Relaxed structures from a DFT study of S on Hf's site in free-standing monolayer 1T-HfS2

They can include metastable forms and reference structures, such as a clean host or a free molecule. Learned potentials proposed many of the starting structures, and made any amorphous part.

A slab (Hf35S73, charge +1, net moment 1 μB), relaxed in r2SCAN+rVV10:
108
Lattice="21.7999 0 0 -10.8999 18.8793 0 0 0 19" pbc="T T F"
S 19.835 1.085 7.621
S 18.12 4.248 7.836
S 16.247 1.055 7.863
S 0.165 4.288 7.897
S 7.308 16.63 7.929
S 12.675 1.047 8.031
S 14.518 4.198 8.003
S -1.825 7.382 7.962
S 1.879 7.377 8.008
S 16.341 7.353 8.03
S -0.02 10.51 8.001
S 3.649 10.475 8.019
S 1.78 13.633 7.997
S 5.448 13.566 7.999
S -0.062 16.791 8.046
S 3.586 16.766 7.957
S 9.022 1.051 8.12
S 3.767 4.244 8.058
S 7.274 4.187 8.146
S 10.891 4.193 8.091
S 5.504 7.344 8.067
S 9.102 7.331 8.122
S 12.711 7.343 8.093
S 7.288 10.429 8.072
S -3.67 10.521 8.05
S 14.509 10.501 8.119
S 9.088 13.483 8.08
S -1.873 13.664 8.064
S 10.91 10.483 8.154
S -5.511 13.698 8.154
S 10.868 16.575 8.177
S -3.727 16.805 8.156
S 5.295 1.013 8.301
S 12.688 13.71 8.277
S -7.403 16.891 8.387
S 1.455 1.126 8.687
Hf 20.002 3.105 9.009
Hf 18.156 0.033 9.06
Hf 16.372 3.139 9.359
Hf -3.604 6.276 9.409
Hf -0.019 6.336 9.364
Hf -1.831 9.457 9.443
Hf 1.791 9.467 9.43
Hf 3.592 12.582 9.422
Hf 1.777 15.73 9.433
Hf 5.383 15.718 9.355
Hf 3.63 18.862 9.425
Hf 10.887 -0.001 9.498
Hf 12.73 3.128 9.478
Hf 1.99 3.45 9.502
Hf 10.926 6.272 9.549
Hf 14.558 6.276 9.473
Hf 3.699 6.41 9.501
Hf 5.452 9.445 9.5
Hf 16.353 9.429 9.502
Hf 7.207 12.486 9.5
Hf -3.658 12.59 9.523
Hf -0.034 12.6 9.451
Hf 8.927 15.466 9.499
Hf -1.847 15.747 9.527
S 10.455 18.109 9.496
Hf 7.235 0.019 9.592
Hf 9.103 3.144 9.557
Hf 5.494 3.153 9.638
Hf 7.3 6.286 9.571
Hf 9.098 9.403 9.578
Hf 12.732 9.405 9.567
Hf 10.918 12.522 9.645
Hf 14.517 12.576 9.575
Hf -5.47 15.749 9.642
Hf -9.052 15.741 9.94
Hf -7.314 18.876 9.993
S 0.246 1.822 10.313
S 18.327 2.035 10.615
S -1.773 5.094 10.701
S 5.527 17.845 10.723
S 14.616 2.077 10.846
S 16.415 5.177 10.845
S 3.621 14.691 10.846
S 8.922 17.702 10.819
S 12.767 5.211 10.937
S 1.789 5.387 10.945
S -3.603 8.341 10.881
S -0.013 8.395 10.855
S 3.606 8.44 10.934
S -1.816 11.53 10.909
S 5.385 11.528 10.928
S 1.795 11.55 10.879
S 7.131 14.614 10.919
S 0.002 14.682 10.907
S 1.838 17.817 10.881
S 7.303 2.112 11.039
S 10.944 2.083 10.951
S 9.109 5.239 10.999
S 5.447 5.317 10.994
S 14.57 8.343 10.954
S 7.245 8.399 10.981
S 10.914 8.36 11.003
S -5.433 11.501 10.97
S 9.022 11.502 11.001
S 12.724 11.49 11.043
S -3.626 14.674 10.997
S -1.805 17.829 10.971
S 3.629 2.288 11.105
S -7.213 14.599 11.137
S 10.745 14.645 11.07
S -5.384 17.818 11.165
S -8.982 17.721 11.379

A slab (Hf35S73, charge +1, net moment 1 μB), relaxed in rev-vdW-DF2:
108
Lattice="21.7761 0 0 -10.888 18.8586 0 0 0 19" pbc="T T F"
S 19.823 1.089 7.598
S 16.23 1.055 7.849
S 18.094 4.249 7.818
S 0.173 4.284 7.88
S -1.825 7.375 7.945
S 7.307 16.607 7.91
S 3.584 16.751 7.938
S 12.663 1.047 8.019
S 3.77 4.236 8.048
S 14.504 4.195 7.994
S 16.322 7.346 8.019
S 1.883 7.368 7.99
S -3.668 10.511 8.035
S -0.02 10.497 7.981
S 3.65 10.46 8.001
S 5.447 13.546 7.98
S 1.779 13.619 7.976
S -1.873 13.65 8.047
S -0.062 16.774 8.029
S 9.014 1.053 8.109
S 7.268 4.183 8.14
S 10.881 4.191 8.084
S 5.503 7.332 8.057
S 9.095 7.323 8.119
S 12.697 7.336 8.088
S 7.285 10.412 8.062
S 14.491 10.49 8.111
S 9.082 13.46 8.072
S -5.507 13.686 8.141
S -3.723 16.788 8.142
S 10.899 10.472 8.151
S 10.868 16.539 8.166
S 5.289 1.012 8.294
S 12.671 13.698 8.271
S -7.398 16.879 8.383
S 1.462 1.111 8.68
Hf 18.146 0.029 9.048
Hf -1.798 3.111 8.996
Hf 5.376 15.698 9.343
Hf 16.357 3.135 9.361
Hf -3.599 6.272 9.411
Hf -0.017 6.331 9.355
Hf -1.828 9.448 9.438
Hf 1.79 9.458 9.422
Hf -0.034 12.588 9.441
Hf 3.588 12.567 9.413
Hf 1.776 15.713 9.425
Hf 3.634 18.84 9.426
Hf 10.88 -0.001 9.497
Hf 12.719 3.124 9.48
Hf 1.99 3.447 9.5
Hf 14.546 6.268 9.476
Hf 3.699 6.406 9.501
Hf -5.441 9.422 9.504
Hf 5.448 9.436 9.501
Hf 7.201 12.473 9.5
Hf -3.654 12.577 9.521
Hf 8.919 15.448 9.5
Hf -1.844 15.731 9.525
S 10.449 18.099 9.498
Hf 7.231 0.019 9.591
Hf 9.096 3.141 9.564
Hf 5.491 3.15 9.648
Hf 7.296 6.278 9.58
Hf 10.918 6.265 9.56
Hf 9.09 9.39 9.587
Hf 12.72 9.395 9.576
Hf 14.499 12.568 9.575
Hf -5.464 15.733 9.64
Hf 10.907 12.505 9.657
Hf 3.593 -0.001 10.005
Hf -9.048 15.729 9.953
S 0.231 1.82 10.32
S 18.317 2.032 10.618
S -1.768 5.087 10.707
S 5.528 17.822 10.729
S 3.62 14.675 10.85
S 8.89 17.682 10.833
S 14.606 2.074 10.859
S 16.4 5.17 10.859
S -3.595 8.333 10.892
S -0.011 8.386 10.861
S 3.598 8.432 10.945
S -1.811 11.519 10.917
S 1.794 11.538 10.883
S 5.374 11.515 10.939
S 7.116 14.595 10.928
S 0.005 14.664 10.913
S 1.839 17.795 10.89
S 10.937 2.079 10.966
S 9.101 5.231 11.02
S 12.758 5.203 10.954
S 5.44 5.314 11.012
S 1.784 5.382 10.954
S 14.558 8.333 10.972
S 7.234 8.392 11
S 10.905 8.35 11.025
S -5.425 11.49 10.982
S 9.008 11.491 11.02
S -3.619 14.658 11.007
S -1.799 17.808 10.982
S 7.299 2.107 11.057
S 3.623 2.292 11.122
S 12.715 11.479 11.063
S 10.728 14.632 11.09
S -7.201 14.583 11.152
S -5.368 17.794 11.183
S -8.969 17.711 11.402

A slab (Hf63S129, charge +1, net moment 1 μB), relaxed in r2SCAN+rVV10:
192
Lattice="29.0665 0 0 -14.5333 25.1724 0 0 0 19" pbc="T T F"
S 27.117 1.088 7.614
S 23.529 1.049 7.837
S 25.405 4.249 7.817
S 0.179 4.298 7.904
S 10.945 22.915 7.917
S 7.233 23.047 7.934
S 16.327 1.048 8.035
S 19.962 1.04 7.979
S 18.165 4.192 8.023
S 21.8 4.194 7.954
S 19.987 7.34 8.025
S 23.627 7.35 7.986
S -1.803 7.386 7.956
S 1.893 7.396 8.023
S -3.639 10.51 8.016
S 0.008 10.519 8.013
S 3.663 10.511 8.046
S 21.798 10.494 8.044
S 1.81 13.647 8.032
S 5.456 13.627 8.044
S -1.832 13.654 8.038
S 7.26 16.737 8.026
S -0.026 16.791 8.04
S 3.614 16.772 8.022
S 9.076 19.841 7.992
S 1.783 19.928 8.025
S 5.421 19.902 7.988
S 3.6 23.069 7.997
S 12.686 1.05 8.091
S 10.895 4.193 8.112
S 14.529 4.191 8.072
S 3.775 4.261 8.071
S 9.104 7.342 8.106
S 12.727 7.335 8.091
S 16.357 7.336 8.067
S 5.511 7.374 8.077
S 7.294 10.489 8.07
S 10.918 10.476 8.092
S 14.544 10.48 8.093
S 18.17 10.487 8.075
S 9.094 13.602 8.065
S 12.729 13.614 8.106
S 16.351 13.633 8.116
S 19.974 13.644 8.095
S -5.468 13.654 8.061
S 10.904 16.702 8.067
S -7.298 16.809 8.112
S -3.666 16.802 8.07
S 18.146 16.794 8.149
S 12.717 19.765 8.075
S -1.857 19.942 8.067
S -5.5 19.957 8.124
S -3.685 23.086 8.111
S -0.038 23.079 8.051
S 9.031 1.051 8.155
S 7.277 4.197 8.156
S 14.539 16.768 8.154
S -9.135 19.989 8.191
S 14.504 22.862 8.175
S -7.349 23.099 8.196
S 5.301 1.02 8.319
S 16.324 20.001 8.286
S -11.029 23.185 8.404
S 1.464 1.137 8.693
Hf 25.43 0.031 9.045
Hf -1.788 3.109 9.004
Hf 23.64 3.143 9.328
Hf 9.017 21.999 9.343
Hf 19.995 3.132 9.418
Hf -3.597 6.282 9.389
Hf -0.008 6.349 9.372
Hf 21.822 6.284 9.416
Hf -5.441 9.432 9.449
Hf -1.817 9.467 9.437
Hf 3.603 18.873 9.447
Hf 7.225 18.853 9.424
Hf 5.414 22.01 9.408
Hf 3.63 25.169 9.436
Hf 7.268 25.151 9.392
Hf 14.527 -0.001 9.496
Hf 12.728 3.143 9.53
Hf 16.359 3.138 9.481
Hf 1.998 3.465 9.515
Hf 10.926 6.296 9.544
Hf 14.554 6.283 9.517
Hf 18.187 6.278 9.479
Hf 3.715 6.436 9.514
Hf 9.105 9.44 9.536
Hf 12.735 9.427 9.532
Hf 16.368 9.421 9.518
Hf 19.999 9.426 9.486
Hf 1.813 9.485 9.453
Hf 5.482 9.496 9.51
Hf -7.264 12.581 9.503
Hf -3.643 12.595 9.475
Hf -0.011 12.611 9.467
Hf 3.622 12.606 9.475
Hf 7.268 12.588 9.503
Hf 10.908 12.562 9.532
Hf 14.543 12.557 9.547
Hf 18.179 12.566 9.534
Hf -5.462 15.737 9.517
Hf -1.836 15.746 9.485
Hf 1.796 15.743 9.47
Hf 5.425 15.728 9.465
Hf 9.055 15.683 9.496
Hf 10.827 18.753 9.493
Hf -3.657 18.89 9.519
Hf -0.025 18.886 9.479
Hf 12.556 21.747 9.49
Hf -1.837 22.032 9.513
Hf 1.793 22.027 9.461
S 14.093 24.4 9.489
Hf 7.237 0.026 9.621
Hf 10.888 0.003 9.555
Hf 5.5 3.168 9.649
Hf 9.106 3.159 9.577
Hf 7.307 6.312 9.569
Hf 12.715 15.683 9.565
Hf 16.354 15.693 9.582
Hf 19.981 15.728 9.557
Hf 14.544 18.808 9.642
Hf -7.285 18.882 9.578
Hf 18.147 18.869 9.599
Hf -5.47 22.04 9.584
Hf -9.099 22.044 9.671
Hf -12.69 22.036 9.946
Hf 3.585 0.004 10.005
S 0.252 1.829 10.315
S 25.591 2.037 10.597
S -1.772 5.1 10.695
S 9.162 24.136 10.702
S 21.878 2.081 10.804
S 23.675 5.183 10.807
S 7.255 20.977 10.833
S 12.558 23.993 10.806
S 5.473 24.112 10.841
S 14.561 2.09 10.94
S 18.207 2.083 10.884
S 16.385 5.226 10.929
S 20.032 5.214 10.874
S -3.609 8.348 10.855
S -0.007 8.403 10.863
S 18.199 8.363 10.931
S 21.833 8.351 10.89
S 3.631 8.463 10.947
S -5.437 11.513 10.912
S -1.819 11.536 10.898
S 20.005 11.508 10.946
S 1.806 11.56 10.908
S 5.439 11.566 10.942
S -3.636 14.681 10.93
S -0.011 14.693 10.914
S 3.616 14.698 10.912
S 7.235 14.681 10.933
S -1.825 17.835 10.932
S 1.805 17.839 10.905
S 5.427 17.834 10.887
S 9.014 17.796 10.921
S 10.761 20.897 10.909
S -0.002 20.98 10.921
S 3.634 20.978 10.876
S 1.831 24.119 10.9
S 10.924 2.102 10.992
S 12.744 5.24 10.967
S 5.46 5.337 11.002
S 9.11 5.265 11.003
S 1.799 5.402 10.956
S 7.274 8.431 10.972
S 10.917 8.393 10.976
S 14.556 8.374 10.96
S 9.076 11.542 10.96
S 12.72 11.519 10.976
S 16.367 11.509 10.97
S 14.525 14.647 11.003
S -7.257 14.665 10.962
S 10.866 14.659 10.966
S 18.177 14.653 10.996
S -9.082 17.807 11.014
S -5.453 17.828 10.974
S 12.645 17.781 10.994
S -7.268 20.974 11.044
S -3.636 20.979 10.974
S -5.447 24.134 11.019
S -1.809 24.123 10.957
S 7.299 2.128 11.059
S 3.632 2.298 11.118
S 16.341 17.786 11.055
S 14.37 20.934 11.068
S -10.859 20.898 11.157
S -9.023 24.121 11.188
S -12.62 24.019 11.386

A slab (Hf35S73), relaxed in rev-vdW-DF2:
108
Lattice="21.7761 0 0 -10.888 18.8586 0 0 0 19" pbc="T T F"
S 9.046 1.037 7.915
S 12.728 1.037 7.914
S 7.209 4.162 7.94
S 10.887 4.178 7.898
S 14.566 4.162 7.938
S 5.421 7.316 7.915
S 9.062 7.34 7.899
S 12.712 7.34 7.898
S 16.354 7.316 7.914
S -3.629 10.477 7.9
S -0.001 10.466 7.896
S 3.628 10.477 7.9
S 7.262 10.505 7.915
S 10.887 10.534 7.94
S 14.512 10.505 7.915
S -1.825 13.625 7.896
S 1.823 13.625 7.896
S -0.001 16.762 7.899
S -1.796 7.301 7.951
S 1.795 7.301 7.952
S -5.463 13.652 7.952
S 5.462 13.652 7.952
S -3.668 16.762 7.952
S 3.666 16.762 7.951
S 5.315 0.997 8.063
S 16.459 0.997 8.062
S 0 4.13 8.15
S 3.522 4.105 8.064
S 18.253 4.105 8.062
S 9.093 13.755 8.064
S 12.681 13.756 8.064
S 1.671 0.964 8.207
S 20.104 0.964 8.206
S -7.311 16.792 8.151
S 7.31 16.792 8.15
S 10.888 16.927 8.207
S -0.001 -0.001 9.217
Hf 10.888 6.286 9.326
Hf -0.001 12.572 9.326
Hf 7.249 0.011 9.386
Hf 10.887 -0.001 9.354
Hf 14.526 0.01 9.385
Hf 5.41 3.123 9.439
Hf 9.064 3.143 9.354
Hf 12.711 3.142 9.354
Hf 16.365 3.124 9.437
Hf -0.001 6.312 9.449
Hf 3.634 6.273 9.387
Hf 7.254 6.278 9.355
Hf 14.521 6.278 9.354
Hf 18.141 6.273 9.386
Hf -5.444 9.429 9.354
Hf -1.82 9.434 9.357
Hf 1.818 9.433 9.357
Hf 5.443 9.429 9.355
Hf 9.077 9.436 9.355
Hf 12.698 9.437 9.355
Hf -3.63 12.568 9.357
Hf 3.628 12.567 9.357
Hf 7.272 12.575 9.387
Hf 10.887 12.61 9.44
Hf 14.504 12.574 9.387
Hf -5.425 15.705 9.449
Hf -1.811 15.717 9.357
Hf 1.808 15.717 9.357
Hf 5.422 15.703 9.449
Hf -1.754 3.18 9.736
Hf 1.753 3.181 9.737
Hf -9.011 15.749 9.738
Hf 9.01 15.749 9.738
Hf -7.259 18.788 9.738
Hf 7.256 18.787 9.737
S 7.284 2.094 10.842
S 10.888 2.095 10.794
S 14.49 2.095 10.841
S 9.08 5.242 10.792
S 12.696 5.242 10.792
S 5.456 5.261 10.842
S 16.319 5.261 10.841
S -3.635 8.399 10.809
S -0.001 8.436 10.839
S 3.634 8.4 10.81
S 7.258 8.381 10.795
S 10.888 8.373 10.792
S 14.517 8.381 10.795
S -5.431 11.511 10.81
S -1.805 11.53 10.796
S 1.804 11.53 10.796
S 5.43 11.511 10.81
S 9.059 11.502 10.843
S 12.716 11.501 10.842
S -3.582 14.64 10.839
S 3.581 14.64 10.839
S 0 14.656 10.796
S -1.797 17.806 10.809
S 1.796 17.806 10.809
S 3.676 2.122 11.022
S 18.098 2.123 11.021
S -1.834 5.357 10.964
S 1.832 5.357 10.965
S -7.165 14.592 10.965
S 7.163 14.592 10.965
S 10.887 14.613 11.023
S -5.332 17.766 10.964
S 5.33 17.767 10.964
S -0.001 2.164 11.102
S -9.014 17.776 11.104
S 9.012 17.776 11.104

A slab (Hf63S129), relaxed in r2SCAN+rVV10:
192
Lattice="29.0665 0 0 -14.5333 25.1724 0 0 0 19" pbc="T T F"
S 14.533 4.188 7.845
S 12.707 7.337 7.842
S 16.359 7.337 7.842
S 10.894 10.492 7.845
S 14.533 10.499 7.842
S 18.173 10.492 7.845
S -5.451 13.635 7.843
S -1.817 13.627 7.839
S 1.817 13.627 7.839
S 5.451 13.635 7.843
S -3.64 16.786 7.839
S 0 16.782 7.827
S 3.64 16.786 7.839
S -1.824 19.932 7.839
S 1.824 19.932 7.839
S 0 23.076 7.843
S 9.031 1.037 7.921
S 12.701 1.043 7.856
S 16.365 1.043 7.856
S 20.034 1.037 7.92
S 10.868 4.182 7.873
S 18.198 4.178 7.87
S 5.414 7.303 7.921
S 9.056 7.321 7.873
S 20.011 7.321 7.873
S 23.652 7.303 7.92
S -3.622 10.467 7.877
S 0 10.462 7.888
S 3.622 10.467 7.877
S 7.254 10.478 7.856
S 21.812 10.478 7.856
S 9.086 13.651 7.856
S 12.717 13.671 7.871
S 16.349 13.671 7.87
S 19.98 13.651 7.856
S -7.281 16.802 7.872
S 7.28 16.802 7.872
S 10.915 16.831 7.921
S 18.15 16.832 7.921
S -5.473 19.941 7.888
S 5.472 19.941 7.887
S -3.658 23.076 7.877
S 3.657 23.076 7.872
S 7.195 4.154 7.958
S 21.87 4.154 7.957
S -1.793 7.295 7.978
S 1.792 7.295 7.979
S 14.533 16.863 7.959
S -9.113 19.971 7.979
S 9.111 19.971 7.979
S -7.32 23.077 7.979
S 7.318 23.077 7.978
S 5.306 0.993 8.115
S 23.759 0.993 8.114
S 3.513 4.099 8.116
S 25.552 4.099 8.114
S 12.739 20.079 8.116
S 16.326 20.08 8.116
S 0 4.128 8.21
S -10.959 23.107 8.211
S 10.958 23.107 8.21
S 1.653 0.954 8.26
S 27.413 0.954 8.259
S 14.533 23.262 8.26
S -0.001 -0.001 9.216
Hf 10.896 0 9.318
Hf 14.533 0.002 9.281
Hf 18.171 0 9.316
Hf 9.067 3.144 9.347
Hf 12.712 3.145 9.286
Hf 16.354 3.145 9.286
Hf 19.999 3.144 9.347
Hf 7.257 6.28 9.348
Hf 10.896 6.291 9.29
Hf 14.533 6.291 9.273
Hf 18.171 6.291 9.29
Hf 21.809 6.28 9.347
Hf -5.448 9.436 9.318
Hf -1.822 9.445 9.347
Hf 1.821 9.445 9.347
Hf 5.448 9.436 9.318
Hf 9.08 9.436 9.286
Hf 12.715 9.44 9.273
Hf 16.351 9.44 9.273
Hf 19.986 9.436 9.286
Hf -7.269 12.585 9.281
Hf -3.634 12.587 9.282
Hf 0 12.586 9.285
Hf 3.634 12.587 9.282
Hf 7.269 12.585 9.281
Hf 10.901 12.591 9.286
Hf 14.533 12.591 9.286
Hf 18.165 12.591 9.286
Hf -9.085 15.736 9.316
Hf -5.45 15.731 9.282
Hf -1.816 15.733 9.266
Hf 1.816 15.733 9.266
Hf 5.45 15.731 9.282
Hf 9.085 15.737 9.317
Hf 12.722 15.747 9.348
Hf 16.343 15.747 9.347
Hf -7.265 18.873 9.347
Hf -3.633 18.879 9.285
Hf 0 18.879 9.266
Hf 3.633 18.879 9.279
Hf 7.264 18.873 9.347
Hf -5.444 22.027 9.347
Hf -1.816 22.026 9.282
Hf 1.816 22.026 9.282
Hf 5.442 22.027 9.346
Hf 7.254 0.009 9.408
Hf 21.811 0.008 9.407
Hf 3.635 6.279 9.409
Hf 25.431 6.279 9.408
Hf 10.912 18.885 9.409
Hf 18.153 18.884 9.409
Hf 5.409 3.123 9.471
Hf 23.656 3.123 9.469
Hf -0.001 6.323 9.48
Hf 14.533 18.924 9.472
Hf -9.06 22.013 9.481
Hf 9.057 22.011 9.48
Hf -1.747 3.186 9.795
Hf 1.746 3.187 9.795
Hf -12.648 22.065 9.797
Hf 12.646 22.066 9.796
Hf -10.902 25.092 9.796
Hf 10.9 25.092 9.795
S 14.533 2.097 10.719
S 18.15 2.097 10.746
S 12.721 5.246 10.718
S 16.345 5.246 10.718
S 10.904 8.394 10.718
S 14.533 8.391 10.707
S 18.163 8.394 10.718
S 9.083 11.538 10.719
S 12.716 11.532 10.718
S 16.35 11.532 10.718
S 19.984 11.538 10.719
S -5.451 11.55 10.727
S -1.82 11.566 10.743
S 1.82 11.566 10.743
S 5.451 11.55 10.727
S -7.256 14.676 10.727
S -3.628 14.687 10.712
S 0 14.693 10.708
S 3.628 14.687 10.712
S 7.256 14.676 10.727
S 10.891 14.669 10.747
S 18.175 14.669 10.746
S -5.424 17.815 10.738
S -1.809 17.826 10.708
S 1.809 17.826 10.708
S 5.423 17.815 10.738
S -3.607 20.966 10.743
S 0 20.97 10.712
S 3.607 20.962 10.738
S -1.805 24.118 10.727
S 1.805 24.118 10.727
S 7.302 2.099 10.846
S 10.916 2.098 10.751
S 21.764 2.099 10.845
S 5.468 5.274 10.846
S 9.098 5.252 10.763
S 19.968 5.252 10.763
S 23.597 5.274 10.845
S -3.646 8.427 10.79
S 3.645 8.427 10.791
S 7.275 8.405 10.751
S 21.791 8.405 10.751
S -0.001 8.464 10.83
S 14.533 14.667 10.763
S -9.058 17.801 10.79
S 9.057 17.801 10.791
S 12.699 17.798 10.846
S 16.366 17.798 10.846
S -7.203 20.939 10.83
S 7.202 20.94 10.83
S -5.413 24.116 10.79
S 5.412 24.116 10.79
S -1.839 5.376 10.986
S 1.837 5.376 10.987
S -10.796 20.892 10.987
S 10.795 20.892 10.987
S -8.958 24.075 10.987
S 8.957 24.075 10.986
S 3.677 2.123 11.053
S 25.388 2.123 11.052
S 14.532 20.925 11.054
S -0.001 2.208 11.171
S -12.62 24.067 11.173
S 12.619 24.068 11.172

A slab (Hf35S73, charge -1, net moment 1 μB), relaxed in rev-vdW-DF2:
108
Lattice="21.7761 0 0 -10.888 18.8586 0 0 0 19" pbc="T T F"
S 12.684 1.043 7.83
S 16.314 1.047 7.84
S 19.786 1.15 7.815
S 10.861 4.186 7.82
S 14.5 4.2 7.812
S 18.138 4.206 7.839
S -1.816 7.328 7.828
S 1.799 7.312 7.816
S 5.43 7.316 7.8
S 9.059 7.342 7.809
S 12.693 7.359 7.818
S 16.326 7.352 7.827
S -3.632 10.493 7.847
S -0.007 10.476 7.814
S 3.627 10.479 7.791
S 7.267 10.498 7.8
S 1.812 13.628 7.815
S 5.455 13.645 7.816
S -0.015 16.758 7.849
S 3.633 16.768 7.829
S 9.041 1.029 7.869
S 3.568 4.095 7.913
S 0.028 4.152 7.903
S 7.214 4.151 7.858
S 10.899 10.535 7.857
S 14.517 10.514 7.867
S -1.826 13.627 7.866
S -5.443 13.654 7.94
S 9.125 13.721 7.912
S -3.658 16.745 7.941
S 7.307 16.759 7.903
S 1.848 0.89 8.023
S 5.345 0.958 8.032
S 12.731 13.75 8.031
S 11.042 16.814 8.023
S -7.276 16.774 8.162
S -10.677 18.737 8.919
Hf 3.617 6.253 9.246
Hf 10.88 6.291 9.25
Hf 1.82 9.417 9.249
Hf 5.441 9.432 9.24
Hf 3.644 12.576 9.249
Hf 7.282 12.602 9.245
Hf 10.902 0.002 9.301
Hf 14.545 0.015 9.285
Hf 9.058 3.144 9.293
Hf 12.699 3.143 9.26
Hf 16.336 3.141 9.258
Hf -0.024 6.273 9.291
Hf 7.242 6.278 9.256
Hf 14.514 6.289 9.259
Hf 18.146 6.256 9.283
Hf -1.814 9.418 9.279
Hf 9.071 9.447 9.256
Hf 12.694 9.441 9.291
Hf 16.338 9.415 9.298
Hf -3.616 12.553 9.337
Hf 0.014 12.565 9.268
Hf -1.79 15.714 9.339
Hf 1.827 15.722 9.281
Hf 5.447 15.745 9.292
Hf 7.266 0.008 9.364
Hf 18.196 0.017 9.356
Hf 5.401 3.112 9.352
Hf 19.973 3.096 9.356
Hf 10.893 12.623 9.351
Hf 14.516 12.559 9.363
Hf 1.716 3.132 9.516
Hf -5.393 15.688 9.459
Hf 9.038 15.807 9.515
Hf -8.974 15.734 9.754
Hf -7.232 18.763 9.755
S 10.889 2.108 10.732
S 14.496 2.113 10.723
S 12.685 5.249 10.705
S 16.306 5.249 10.721
S 5.436 5.267 10.735
S 9.064 5.256 10.714
S -3.627 8.387 10.731
S 0.012 8.393 10.72
S 3.636 8.38 10.689
S 7.249 8.387 10.693
S 10.869 8.381 10.714
S 14.507 8.374 10.729
S -1.778 11.505 10.745
S 1.834 11.514 10.701
S 5.449 11.52 10.689
S 9.045 11.517 10.734
S 0.035 14.645 10.746
S 3.626 14.651 10.72
S 1.811 17.806 10.733
S -0.056 2.139 10.808
S 7.279 2.114 10.79
S 18.086 2.131 10.785
S -1.838 5.286 10.756
S 1.811 5.308 10.784
S -5.418 11.489 10.779
S 12.696 11.497 10.788
S -3.55 14.621 10.835
S 7.197 14.636 10.784
S -1.772 17.806 10.78
S 5.392 17.807 10.757
S 9.008 17.837 10.808
S 3.633 2.155 10.918
S 10.837 14.633 10.917
S -7.137 14.552 10.962
S -5.285 17.763 10.962
S -8.864 17.688 11.209
